Relaxed structures from a DFT study of the reaction C3H8(g) → CH(CH3)2* + H* (dissociative adsorption) at two neighbouring top atoms (bare C and bare C) on otherwise H-covered 4H-SiC(000-1)

They can include metastable forms and reference structures, such as a clean host or a free molecule. Learned potentials proposed many of the starting structures, and made any amorphous part.

A slab (C51H30Si48, net moment 2 μB), relaxed in r2SCAN+rVV10 with the first 36 atoms held:
129
Lattice="10.6518 0 0 -5.3259 9.2247 0 0 0 27.5" pbc="T T F"
H 3.551 0 6
H 8.877 0 6
H 0.888 1.538 6
H 6.213 1.538 6
H -1.775 3.075 6
H 3.551 3.075 6
H 0.888 4.612 6
H 6.213 4.612 6
H -1.775 6.15 6
H 3.551 6.15 6
H -4.438 7.687 6
H 0.888 7.687 6
Si 3.551 0 7.49
Si 8.877 0 7.49
Si 0.888 1.538 7.49
Si 6.213 1.538 7.49
Si -1.775 3.075 7.49
Si 3.551 3.075 7.49
Si 0.888 4.612 7.49
Si 6.213 4.612 7.49
Si -1.775 6.15 7.49
Si 3.551 6.15 7.49
Si -4.438 7.687 7.49
Si 0.888 7.687 7.49
C 0 0 8.117
C 5.326 0 8.117
C 2.663 1.538 8.117
C 7.989 1.538 8.117
C 0 3.075 8.117
C 5.326 3.075 8.117
C -2.663 4.612 8.117
C 2.663 4.612 8.117
C 0 6.15 8.117
C 5.326 6.15 8.117
C -2.663 7.687 8.117
C 2.663 7.687 8.117
Si 0 0 10.007
Si 5.325 0 10.008
Si 2.664 1.538 10.009
Si 7.99 1.537 10.006
Si 0 3.075 10.007
Si 5.325 3.075 10.008
Si -2.663 4.612 10.006
Si 2.663 4.612 10.008
Si 5.326 6.149 10.007
Si 0 6.15 10.007
Si -2.663 7.688 10.008
Si 2.663 7.688 10.007
C 3.55 -0.001 10.645
C 8.877 0 10.641
C 0.887 1.537 10.64
C 6.215 1.537 10.64
C -1.775 3.075 10.641
C 3.55 3.076 10.645
C 0.887 4.613 10.642
C 6.214 4.612 10.641
C -1.776 6.149 10.641
C 3.55 6.15 10.641
C -4.439 7.687 10.641
C 0.888 7.687 10.641
Si 8.877 0 12.525
Si 0.882 1.537 12.523
Si 6.22 1.537 12.522
Si -1.776 3.075 12.525
Si 3.55 3.079 12.533
Si 0.885 4.614 12.525
Si 6.217 4.614 12.524
Si -1.776 6.147 12.524
Si 3.55 6.153 12.524
Si 0.891 7.685 12.524
Si 6.211 7.685 12.525
Si -1.776 9.221 12.533
C 1.767 0 13.149
C 4.447 1.537 13.14
C 1.767 3.074 13.149
C 4.442 4.621 13.149
C -0.883 7.679 13.149
C 9.761 1.538 13.155
C 7.102 3.076 13.155
C -0.889 4.612 13.155
C 1.777 6.149 13.156
C -3.549 6.151 13.156
C 4.437 7.688 13.157
C 1.776 9.223 13.154
Si 9.759 1.538 15.045
Si 7.102 3.076 15.046
Si -0.889 4.611 15.046
Si 1.777 6.147 15.048
Si -3.548 6.153 15.048
Si 4.437 7.689 15.048
Si 1.777 9.222 15.045
Si 1.761 0.001 15.053
Si 4.454 1.537 15.06
Si 1.761 3.074 15.055
Si 4.446 4.626 15.053
Si -0.88 7.673 15.053
C 3.551 3.078 15.492
C -1.776 9.221 15.493
C 8.876 0 15.643
C 0.879 1.537 15.649
C 6.225 1.536 15.646
C -1.776 3.075 15.643
C 0.884 4.615 15.645
C 6.218 4.614 15.647
C -1.776 6.145 15.648
C 3.55 6.154 15.649
C 0.893 7.685 15.646
C 6.211 7.685 15.648
H 8.875 0.002 16.744
H 0.867 1.536 16.749
H 6.236 1.532 16.745
H -1.775 3.074 16.744
H 0.877 4.619 16.745
H 6.223 4.616 16.748
H -1.776 6.142 16.749
H 3.549 6.158 16.749
H 0.896 7.686 16.747
H 6.21 7.684 16.748
H 2.928 1.323 17.893
H 2.699 3.791 18.219
H 4.983 2.671 18.38
H 1.254 2.957 18.799
C 3.084 1.771 18.88
H 5.124 1.02 18.997
C 2.326 3.088 18.969
C 4.577 1.96 19.106
H 2.685 1.06 19.61
H 2.453 3.549 19.952
H 4.78 2.354 20.105

A slab (C51H30Si48, net moment 2 μB), relaxed in r2SCAN+rVV10 with the first 36 atoms held:
129
Lattice="10.6518 0 0 -5.3259 9.2247 0 0 0 27.5" pbc="T T F"
H 3.551 0 6
H 8.877 0 6
H 0.888 1.538 6
H 6.213 1.538 6
H -1.775 3.075 6
H 3.551 3.075 6
H 0.888 4.612 6
H 6.213 4.612 6
H -1.775 6.15 6
H 3.551 6.15 6
H -4.438 7.687 6
H 0.888 7.687 6
Si 3.551 0 7.49
Si 8.877 0 7.49
Si 0.888 1.538 7.49
Si 6.213 1.538 7.49
Si -1.775 3.075 7.49
Si 3.551 3.075 7.49
Si 0.888 4.612 7.49
Si 6.213 4.612 7.49
Si -1.775 6.15 7.49
Si 3.551 6.15 7.49
Si -4.438 7.687 7.49
Si 0.888 7.687 7.49
C 0 0 8.117
C 5.326 0 8.117
C 2.663 1.538 8.117
C 7.989 1.538 8.117
C 0 3.075 8.117
C 5.326 3.075 8.117
C -2.663 4.612 8.117
C 2.663 4.612 8.117
C 0 6.15 8.117
C 5.326 6.15 8.117
C -2.663 7.687 8.117
C 2.663 7.687 8.117
Si 0 -0.001 10.007
Si 5.325 0 10.008
Si 2.664 1.538 10.009
Si 7.99 1.537 10.007
Si 0 3.075 10.007
Si 5.325 3.075 10.008
Si -2.663 4.612 10.007
Si 2.663 4.612 10.008
Si 5.326 6.149 10.007
Si 0 6.15 10.007
Si -2.663 7.688 10.008
Si 2.663 7.688 10.007
C 3.55 -0.001 10.644
C 8.877 0 10.642
C 0.887 1.537 10.64
C 6.215 1.538 10.64
C -1.775 3.075 10.642
C 3.55 3.076 10.645
C 0.887 4.613 10.641
C 6.214 4.612 10.641
C -1.776 6.149 10.641
C 3.55 6.151 10.641
C -4.439 7.687 10.641
C 0.888 7.687 10.641
Si 8.877 0 12.525
Si 0.882 1.538 12.523
Si 6.22 1.538 12.523
Si -1.776 3.075 12.525
Si 3.55 3.079 12.533
Si 0.885 4.614 12.524
Si 6.217 4.614 12.525
Si -1.776 6.147 12.524
Si 3.55 6.153 12.524
Si 0.891 7.686 12.524
Si 6.211 7.685 12.525
Si -1.776 9.221 12.533
C 1.767 0 13.149
C 4.446 1.538 13.14
C 1.767 3.075 13.149
C 4.443 4.621 13.149
C -0.883 7.679 13.149
C 9.761 1.538 13.155
C 7.102 3.076 13.156
C -0.889 4.612 13.155
C 1.777 6.149 13.155
C -3.549 6.151 13.156
C 4.437 7.688 13.157
C 1.776 9.223 13.154
Si 9.76 1.537 15.046
Si 7.103 3.076 15.048
Si -0.889 4.611 15.045
Si 1.777 6.147 15.047
Si -3.548 6.153 15.048
Si 4.437 7.689 15.048
Si 1.776 9.223 15.045
Si 1.762 0.001 15.053
Si 4.454 1.538 15.06
Si 1.762 3.075 15.054
Si 4.446 4.626 15.053
Si -0.88 7.674 15.053
C 3.551 3.079 15.492
C -1.775 9.221 15.494
C 8.876 0 15.642
C 0.88 1.537 15.649
C 6.225 1.537 15.648
C -1.775 3.075 15.644
C 0.883 4.616 15.644
C 6.219 4.615 15.647
C -1.776 6.146 15.648
C 3.55 6.154 15.649
C 0.892 7.685 15.646
C 6.211 7.685 15.647
H 0.871 1.537 16.748
H 6.234 1.534 16.747
H -1.773 3.075 16.745
H 0.874 4.62 16.743
H 6.223 4.618 16.747
H -1.776 6.143 16.748
H 3.549 6.158 16.749
H 0.896 7.684 16.746
H 6.21 7.684 16.748
H 3.547 9.224 16.743
H 2.973 1.363 17.939
H 2.562 3.827 18.145
H 4.92 2.883 18.287
H 1.186 2.908 18.763
C 3.107 1.879 18.895
C 2.243 3.132 18.927
H 5.205 1.31 19.043
C 4.582 2.208 19.079
H 2.782 1.18 19.673
H 2.33 3.646 19.888
H 4.762 2.702 20.038

A slab (C51H30Si48), relaxed in r2SCAN+rVV10 with the first 36 atoms held:
129
Lattice="10.6518 0 0 -5.3259 9.2247 0 0 0 27.5" pbc="T T F"
H 3.551 0 6
H 8.877 0 6
H 0.888 1.538 6
H 6.213 1.538 6
H -1.775 3.075 6
H 3.551 3.075 6
H 0.888 4.612 6
H 6.213 4.612 6
H -1.775 6.15 6
H 3.551 6.15 6
H -4.438 7.687 6
H 0.888 7.687 6
Si 3.551 0 7.49
Si 8.877 0 7.49
Si 0.888 1.538 7.49
Si 6.213 1.538 7.49
Si -1.775 3.075 7.49
Si 3.551 3.075 7.49
Si 0.888 4.612 7.49
Si 6.213 4.612 7.49
Si -1.775 6.15 7.49
Si 3.551 6.15 7.49
Si -4.438 7.687 7.49
Si 0.888 7.687 7.49
C 0 0 8.117
C 5.326 0 8.117
C 2.663 1.538 8.117
C 7.989 1.538 8.117
C 0 3.075 8.117
C 5.326 3.075 8.117
C -2.663 4.612 8.117
C 2.663 4.612 8.117
C 0 6.15 8.117
C 5.326 6.15 8.117
C -2.663 7.687 8.117
C 2.663 7.687 8.117
Si 0 0 10.008
Si 5.324 0 10.01
Si 2.663 1.536 10.009
Si 7.986 1.538 10.007
Si 0.001 3.072 10.008
Si 5.326 3.075 10.007
Si -2.661 4.614 10.006
Si 2.664 4.61 10.006
Si 0 6.15 10.006
Si 5.328 6.152 10.007
Si -2.662 7.689 10.009
Si 2.661 7.688 10.006
C 8.875 0.001 10.637
C 0.889 1.533 10.647
C 6.21 1.538 10.645
C -1.776 3.074 10.638
C 3.552 3.072 10.644
C 0.888 4.611 10.635
C 6.216 4.613 10.636
C -1.774 6.152 10.643
C 3.55 6.15 10.633
C -4.436 7.691 10.647
C 0.885 7.687 10.643
C 3.55 0.001 10.65
Si 3.55 0.001 12.539
Si 8.875 0.001 12.517
Si 0.891 1.533 12.534
Si 6.209 1.536 12.531
Si 3.551 3.072 12.529
Si 8.876 3.073 12.519
Si 0.887 4.611 12.515
Si 6.216 4.613 12.516
Si -1.775 6.153 12.527
Si 3.549 6.151 12.511
Si -4.434 7.691 12.534
Si 0.885 7.688 12.527
C 1.772 3.076 13.147
C 7.101 3.075 13.149
C -0.887 4.61 13.142
C 4.441 4.617 13.136
C 1.775 6.148 13.143
C 4.434 7.689 13.138
C 1.785 0.001 13.192
C 7.102 -0.001 13.15
C -0.888 1.536 13.152
C 4.435 1.532 13.181
C -3.55 6.148 13.152
C -0.891 7.693 13.173
Si 9.762 1.538 15.042
Si 1.771 3.08 15.033
Si 7.101 3.076 15.038
Si -0.887 4.609 15.026
Si 4.438 4.62 15.018
Si 1.774 6.148 15.03
Si 7.098 6.146 15.04
Si 4.43 7.688 15.019
Si 1.778 9.224 15.037
Si 1.786 0.001 15.106
Si 4.431 1.531 15.086
Si -0.895 7.698 15.071
C 6.224 1.536 15.641
C -1.776 3.077 15.633
C 3.544 3.098 15.614
C 0.884 4.615 15.63
C 6.208 4.61 15.633
C -1.773 6.138 15.63
C 3.548 6.152 15.623
C 0.895 7.684 15.636
C 6.193 7.676 15.626
C 3.552 9.223 15.633
C 0.881 1.549 15.652
C 3.555 0.001 15.806
H 6.281 1.53 16.739
H -1.773 3.084 16.734
H 3.52 3.179 16.703
H 0.881 4.616 16.731
H 6.197 4.609 16.734
H -1.744 6.081 16.726
H 3.555 6.152 16.724
H 6.119 7.635 16.716
H 0.945 7.661 16.734
H 3.555 9.212 16.734
H 0.86 1.584 16.752
C -1.599 9.15 17.392
H -0.625 8.673 17.561
H 4.593 1.909 17.847
H -2.777 7.314 17.754
H 2.85 1.791 18.115
C 3.795 1.246 18.172
C -2.626 8.308 18.161
H -3.595 8.814 18.193
H 3.974 1.016 19.225
H -2.288 8.199 19.195

A slab (C51H30Si48, net moment 2 μB), relaxed in r2SCAN+rVV10 with the first 36 atoms held:
129
Lattice="10.6518 0 0 -5.3259 9.2247 0 0 0 27.5" pbc="T T F"
H 3.551 0 6
H 8.877 0 6
H 0.888 1.538 6
H 6.213 1.538 6
H -1.775 3.075 6
H 3.551 3.075 6
H 0.888 4.612 6
H 6.213 4.612 6
H -1.775 6.15 6
H 3.551 6.15 6
H -4.438 7.687 6
H 0.888 7.687 6
Si 3.551 0 7.49
Si 8.877 0 7.49
Si 0.888 1.538 7.49
Si 6.213 1.538 7.49
Si -1.775 3.075 7.49
Si 3.551 3.075 7.49
Si 0.888 4.612 7.49
Si 6.213 4.612 7.49
Si -1.775 6.15 7.49
Si 3.551 6.15 7.49
Si -4.438 7.687 7.49
Si 0.888 7.687 7.49
C 0 0 8.117
C 5.326 0 8.117
C 2.663 1.538 8.117
C 7.989 1.538 8.117
C 0 3.075 8.117
C 5.326 3.075 8.117
C -2.663 4.612 8.117
C 2.663 4.612 8.117
C 0 6.15 8.117
C 5.326 6.15 8.117
C -2.663 7.687 8.117
C 2.663 7.687 8.117
Si 0 0 10.007
Si 5.325 0 10.008
Si 2.664 1.537 10.009
Si 7.99 1.537 10.006
Si 0 3.075 10.007
Si 5.325 3.075 10.008
Si -2.663 4.612 10.006
Si 2.663 4.612 10.008
Si 5.326 6.149 10.007
Si 0 6.15 10.007
Si -2.663 7.688 10.008
Si 2.663 7.688 10.007
C 3.55 -0.001 10.645
C 8.876 0 10.641
C 0.887 1.537 10.64
C 6.215 1.537 10.64
C -1.775 3.075 10.641
C 3.55 3.076 10.645
C 0.887 4.613 10.642
C 6.214 4.613 10.641
C -1.776 6.149 10.641
C 3.55 6.15 10.641
C -4.439 7.687 10.641
C 0.888 7.687 10.641
Si 8.876 0 12.525
Si 0.882 1.537 12.523
Si 6.22 1.538 12.522
Si -1.775 3.075 12.525
Si 3.55 3.079 12.533
Si 0.885 4.614 12.525
Si 6.216 4.614 12.524
Si -1.776 6.146 12.524
Si 3.55 6.153 12.524
Si 0.891 7.686 12.525
Si 6.21 7.685 12.525
Si -1.776 9.221 12.533
C 1.767 0 13.15
C 4.447 1.538 13.14
C 1.767 3.075 13.149
C 4.442 4.621 13.149
C -0.884 7.679 13.149
C 9.761 1.538 13.155
C 7.102 3.077 13.154
C -0.889 4.612 13.157
C 1.776 6.148 13.157
C -3.549 6.151 13.156
C 4.436 7.688 13.155
C 1.776 9.223 13.155
Si 9.759 1.537 15.045
Si 7.102 3.077 15.045
Si -0.889 4.611 15.048
Si 1.777 6.147 15.048
Si -3.549 6.152 15.048
Si 4.436 7.689 15.046
Si 1.776 9.223 15.046
Si 1.761 0.001 15.055
Si 4.454 1.537 15.061
Si 1.761 3.074 15.053
Si 4.445 4.626 15.053
Si -0.88 7.673 15.054
C 3.55 3.078 15.493
C -1.775 9.221 15.493
C 8.876 0 15.643
C 0.879 1.538 15.649
C 6.225 1.539 15.647
C -1.776 3.075 15.643
C 0.885 4.614 15.648
C 6.218 4.614 15.646
C -1.776 6.146 15.649
C 3.55 6.154 15.648
C 0.893 7.685 15.647
C 6.209 7.684 15.645
H 8.876 0.001 16.744
H 0.867 1.538 16.748
H 6.237 1.543 16.745
H 8.875 3.072 16.744
H 0.884 4.615 16.748
H 6.222 4.613 16.747
H -1.777 6.142 16.75
H 3.55 6.157 16.748
H 0.897 7.684 16.748
H 6.201 7.681 16.745
H 2.9 1.795 17.923
H -2.695 8.549 18.196
H 4.936 0.396 18.337
H 1.212 0.172 18.819
C 3.066 1.32 18.896
C 2.283 0.016 18.969
H 5.123 2.026 18.994
C 4.559 1.096 19.089
H 2.695 2.021 19.651
H -2.908 8.755 19.939
H 4.772 0.671 20.074

A slab (C51H30Si48, net moment 2 μB), relaxed in r2SCAN+rVV10 with the first 36 atoms held:
129
Lattice="10.6518 0 0 -5.3259 9.2247 0 0 0 27.5" pbc="T T F"
H 3.551 0 6
H 8.877 0 6
H 0.888 1.538 6
H 6.213 1.538 6
H -1.775 3.075 6
H 3.551 3.075 6
H 0.888 4.612 6
H 6.213 4.612 6
H -1.775 6.15 6
H 3.551 6.15 6
H -4.438 7.687 6
H 0.888 7.687 6
Si 3.551 0 7.49
Si 8.877 0 7.49
Si 0.888 1.538 7.49
Si 6.213 1.538 7.49
Si -1.775 3.075 7.49
Si 3.551 3.075 7.49
Si 0.888 4.612 7.49
Si 6.213 4.612 7.49
Si -1.775 6.15 7.49
Si 3.551 6.15 7.49
Si -4.438 7.687 7.49
Si 0.888 7.687 7.49
C 0 0 8.117
C 5.326 0 8.117
C 2.663 1.538 8.117
C 7.989 1.538 8.117
C 0 3.075 8.117
C 5.326 3.075 8.117
C -2.663 4.612 8.117
C 2.663 4.612 8.117
C 0 6.15 8.117
C 5.326 6.15 8.117
C -2.663 7.687 8.117
C 2.663 7.687 8.117
Si 0 -0.001 10.007
Si 5.325 0 10.008
Si 2.664 1.537 10.009
Si 7.99 1.537 10.007
Si 0 3.075 10.007
Si 5.325 3.075 10.008
Si -2.663 4.612 10.007
Si 2.663 4.612 10.008
Si 5.326 6.149 10.007
Si 0 6.15 10.007
Si -2.663 7.687 10.008
Si 2.663 7.688 10.007
C 3.55 -0.001 10.645
C 8.877 0 10.641
C 0.887 1.537 10.64
C 6.215 1.537 10.639
C -1.775 3.075 10.642
C 3.55 3.076 10.644
C 0.887 4.613 10.641
C 6.214 4.612 10.641
C -1.776 6.149 10.641
C 3.55 6.15 10.641
C -4.439 7.686 10.641
C 0.888 7.687 10.641
Si 8.876 0 12.525
Si 0.882 1.537 12.523
Si 6.22 1.538 12.522
Si -1.775 3.075 12.525
Si 3.55 3.079 12.533
Si 0.885 4.614 12.525
Si 6.217 4.614 12.524
Si -1.776 6.146 12.525
Si 3.55 6.153 12.524
Si 0.891 7.685 12.524
Si 6.211 7.685 12.525
Si -1.776 9.221 12.533
C 1.767 0 13.149
C 4.446 1.537 13.139
C 1.767 3.075 13.148
C 4.442 4.621 13.149
C -0.883 7.678 13.149
C 9.761 1.537 13.155
C 7.103 3.077 13.154
C -0.889 4.611 13.157
C 1.777 6.148 13.156
C -3.549 6.151 13.157
C 4.437 7.688 13.155
C 1.776 9.223 13.155
Si 9.76 1.537 15.046
Si 7.103 3.077 15.045
Si -0.889 4.611 15.049
Si 1.778 6.147 15.048
Si -3.549 6.151 15.049
Si 4.436 7.688 15.046
Si 1.776 9.223 15.046
Si 1.761 0 15.054
Si 4.453 1.537 15.06
Si 1.762 3.074 15.053
Si 4.446 4.626 15.054
Si -0.88 7.673 15.053
C 3.55 3.078 15.493
C -1.775 9.22 15.491
C 8.875 0 15.642
C 0.88 1.538 15.65
C 6.225 1.539 15.645
C -1.776 3.074 15.643
C 0.885 4.614 15.647
C 6.218 4.613 15.648
C -1.776 6.146 15.65
C 3.55 6.154 15.648
C 0.892 7.685 15.647
C 6.209 7.684 15.646
H 8.873 -0.001 16.743
H 0.873 1.539 16.749
H 6.238 1.543 16.743
H 8.875 3.072 16.744
H 0.884 4.616 16.748
H 6.219 4.609 16.749
H 3.55 6.158 16.748
H 0.897 7.683 16.747
H 6.2 7.681 16.746
H -1.776 6.142 16.75
H 3.072 1.839 17.963
H -2.661 8.605 18.162
H 5.034 0.322 18.305
H 1.307 0.284 18.84
C 3.222 1.324 18.919
C 2.37 0.064 18.963
H 5.317 1.91 19.03
C 4.702 1.009 19.088
H 2.9 2.021 19.7
H -2.833 8.764 19.914
H 4.897 0.531 20.052
